Relaxed point defects in Ni3Pt13 (Amm2)

Each is one defect in a periodic cell, named by the atoms that it adds and removes. Nearby atoms may have rearranged, and its site needn't be the most stable one. Unless it was free, the lattice is the bulk crystal's, which may come from another functional.

One Pt vacancy (Ni12Pt51, net moment 27.7 μB), relaxed in r2SCAN:
63
Lattice="-7.7584 0 7.756 0 7.7782 -7.756 -15.5167 15.5565 -15.5121" pbc="T T T"
Pt -15.535 21.445 -21.354
Pt -17.412 21.325 -19.366
Pt -11.638 17.523 -17.447
Pt -15.517 19.446 -15.575
Pt -13.608 17.463 -15.497
Pt -21.366 21.428 -15.497
Pt -11.638 15.556 -15.43
Pt -7.74 13.667 -13.598
Ni -17.436 15.556 -13.579
Ni -13.551 15.556 -13.562
Ni -9.724 15.556 -13.562
Pt -15.535 17.446 -13.598
Pt -21.37 19.47 -13.557
Pt -11.638 13.658 -13.53
Pt -13.545 13.661 -11.657
Pt -9.73 13.661 -11.657
Pt -15.509 15.556 -11.71
Pt -3.879 11.637 -11.584
Pt -11.638 11.698 -11.584
Ni -7.758 11.667 -11.634
Pt -21.38 17.566 -11.61
Pt -17.412 17.566 -11.61
Pt -7.72 9.785 -9.747
Ni -13.578 11.68 -9.705
Ni -9.697 11.68 -9.705
Ni -5.82 11.655 -9.705
Pt -15.478 13.549 -9.747
Pt -11.638 13.628 -9.701
Pt -17.386 15.556 -9.668
Pt -13.555 15.556 -9.737
Pt -5.846 9.702 -7.778
Pt -11.638 11.666 -7.791
Pt -7.758 11.667 -7.819
Pt -13.604 13.632 -7.778
Ni -15.521 15.556 -7.776
Pt -3.879 7.778 -7.691
Pt -9.667 9.685 -7.741
Pt -17.426 13.65 -7.741
Pt -3.879 5.854 -5.8
Ni -5.84 7.778 -5.823
Pt -11.638 9.677 -5.774
Pt -7.74 9.668 -5.842
Pt -13.612 11.643 -5.801
Pt -17.422 11.692 -5.801
Pt -7.766 7.778 -3.954
Ni 0 3.889 -3.878
Pt -5.863 5.769 -3.854
Pt -3.879 7.778 -3.889
Pt -13.545 9.674 -3.9
Pt -9.73 9.674 -3.9
Pt -0.038 2.007 -1.991
Pt -7.797 5.771 -1.991
Pt -9.72 7.778 -1.981
Ni -1.938 3.877 -1.949
Pt -3.879 5.812 -1.935
Pt -5.889 7.778 -1.912
Pt -11.638 9.707 -1.945
Pt -1.912 1.924 -0.022
Pt -3.879 3.89 -0.035
Pt -9.671 5.854 -0.022
Ni -7.754 7.778 -0.02
Pt -3.879 1.924 1.956
Pt -9.663 3.864 1.955

One Ni vacancy (Ni11Pt52, net moment 27.2 μB), relaxed in r2SCAN:
63
Lattice="-7.7584 0 7.756 0 7.7782 -7.756 -15.5167 15.5565 -15.5121" pbc="T T T"
Pt -17.424 21.378 -19.406
Ni -13.581 19.431 -17.454
Pt -15.517 17.504 -17.437
Pt -11.65 17.515 -17.443
Pt -15.517 19.421 -15.564
Pt -13.604 17.461 -15.502
Pt -21.362 21.43 -15.502
Pt -11.622 15.556 -15.45
Pt -11.629 13.628 -13.565
Pt -7.758 13.658 -13.581
Ni -13.592 15.556 -13.61
Pt -15.517 17.436 -13.642
Pt -13.61 13.6 -11.65
Pt -15.517 15.556 -11.749
Pt -11.639 15.556 -11.657
Pt -17.424 17.513 -11.65
Pt -11.638 11.667 -11.588
Ni -7.758 11.7 -11.642
Pt -9.667 13.582 -11.609
Pt -21.367 17.531 -11.609
Pt -7.758 9.867 -9.769
Pt -15.517 13.468 -9.769
Pt -3.866 9.736 -9.687
Ni -9.694 11.682 -9.698
Pt -11.625 13.598 -9.687
Pt -17.374 15.556 -9.688
Pt -13.66 15.556 -9.688
Pt -9.649 9.697 -7.771
Pt -5.868 9.697 -7.771
Pt -11.638 11.667 -7.788
Pt -7.758 11.692 -7.808
Pt -17.407 13.637 -7.771
Pt -13.626 13.637 -7.771
Ni -15.517 15.556 -7.782
Pt -3.894 7.778 -7.694
Ni -1.925 7.778 -5.854
Pt -3.888 5.85 -5.808
Ni -9.679 7.778 -5.827
Ni -5.838 7.778 -5.827
Pt -11.629 9.707 -5.808
Pt -7.758 9.677 -5.825
Pt -17.417 11.666 -5.807
Pt -13.616 11.666 -5.807
Pt -5.85 5.804 -3.853
Pt -7.758 7.778 -3.935
Pt -3.878 7.778 -3.9
Pt -13.61 9.735 -3.894
Pt -9.667 9.753 -3.853
Pt -3.879 3.889 -3.832
Ni -5.823 3.904 -1.942
Ni -1.936 3.875 -1.942
Pt -7.758 5.831 -1.925
Pt -3.892 5.82 -1.931
Pt -9.644 7.778 -1.887
Pt -5.873 7.778 -1.887
Pt -1.913 1.904 0.011
Pt -3.879 3.889 -0.032
Pt -9.671 5.874 0.011
Pt -3.888 1.928 1.948
Pt -9.659 3.891 1.949
Pt -5.858 3.891 1.949
Pt -7.758 5.899 1.87
Ni -7.758 3.857 3.87
